Relaxed structures: GaAs0.375Sb0.625/In0.125Al0.75Ga0.125As on InP(001)

Each layer is strained to the substrate's lattice, and an alloy is one quasirandom cell.

A superlattice of the two layers (Al17As35Ga27In4Sb13), relaxed in r2SCAN:
96
Lattice="8.3226 0 0 0 8.3226 0 0 0 34.5826" pbc="T T T"
Ga 0.117 0.017 0.813
Ga 4.048 0.048 0.8
Ga 0.117 4.145 0.82
Ga 4.047 4.118 0.832
As 2.093 0.037 2.3
Sb 6.232 0.016 2.258
As 2.087 4.128 2.314
Sb 6.238 4.148 2.271
Ga 2.14 6.246 3.649
Ga 2.083 2.08 3.745
Ga 6.147 6.246 3.795
Ga 6.243 2.08 3.854
As 0.019 2.08 5.183
As 4.143 2.081 5.175
Sb 0.015 6.246 5.224
As 4.116 6.244 5.162
Ga 4.147 0.002 6.552
Ga 4.146 4.162 6.552
Ga 0.005 0.125 6.667
Ga 0.005 4.04 6.667
Sb 2.111 0.043 8.184
Sb 6.205 0.038 8.195
Sb 2.112 4.122 8.189
Sb 6.204 4.127 8.199
Ga 2.077 6.247 9.685
Ga 6.248 6.246 9.739
Ga 2.186 2.079 9.808
Ga 6.128 2.08 9.853
Sb 0.027 2.081 11.314
As 4.125 2.073 11.297
Sb 0.035 6.248 11.305
Sb 4.132 6.254 11.277
Ga 4.077 4.062 12.737
Ga 4.081 0.104 12.781
Ga 0.106 0.002 12.903
Ga 0.105 4.166 12.893
As 2.135 0.029 14.305
Sb 6.213 0.038 14.327
As 2.153 4.142 14.269
Sb 6.191 4.135 14.286
Ga 2.117 2.103 15.716
Ga 2.209 6.233 15.651
Ga 6.079 6.233 15.816
Ga 6.225 2.105 15.918
As 0.067 2.18 17.134
Sb 0.024 6.151 17.123
As 4.105 2.083 17.236
As 4.103 6.241 17.274
Al 4.115 0.027 18.637
Al 4.117 4.134 18.635
In 0.056 0.091 18.687
Al 0.05 4.052 18.7
As 6.137 0.107 20.038
As 6.229 4.04 19.963
As 2.101 4.141 20.111
As 2.201 0.007 20.191
Al 2.114 2.087 21.524
Ga 6.203 2.087 21.489
Al 2.101 6.225 21.502
In 6.23 6.221 21.451
As 4.164 2.09 22.919
As 8.316 2.08 22.853
As 0.087 6.237 22.923
As 4.079 6.231 22.959
Ga 0.01 0.011 24.266
Al 4.154 0.005 24.283
Al 0.011 4.147 24.264
Al 4.155 4.154 24.28
As 2.091 4.15 25.637
As 6.237 4.163 25.616
As 6.244 8.317 25.644
As 2.082 0.005 25.666
Al 2.093 2.093 27.005
Al 6.231 2.094 26.993
Al 2.094 6.224 27.014
Al 6.233 6.225 27.002
As 0.004 2.174 28.31
As 8.318 6.144 28.333
As 4.158 2.078 28.386
As 4.172 6.242 28.414
In 0.008 0.009 29.788
Al 4.157 0.016 29.785
Al 0.007 4.146 29.776
Al 4.158 4.144 29.778
As 6.245 4.074 31.133
As 6.145 0.085 31.228
As 2.081 4.164 31.163
As 2.183 8.317 31.258
Al 2.087 2.099 32.557
Ga 6.233 2.102 32.632
Al 2.103 6.221 32.581
In 6.221 6.217 32.67
As 0.043 2.084 33.973
As 4.115 2.104 33.972
As 0.14 6.239 34.056
As 4.02 6.224 34.103
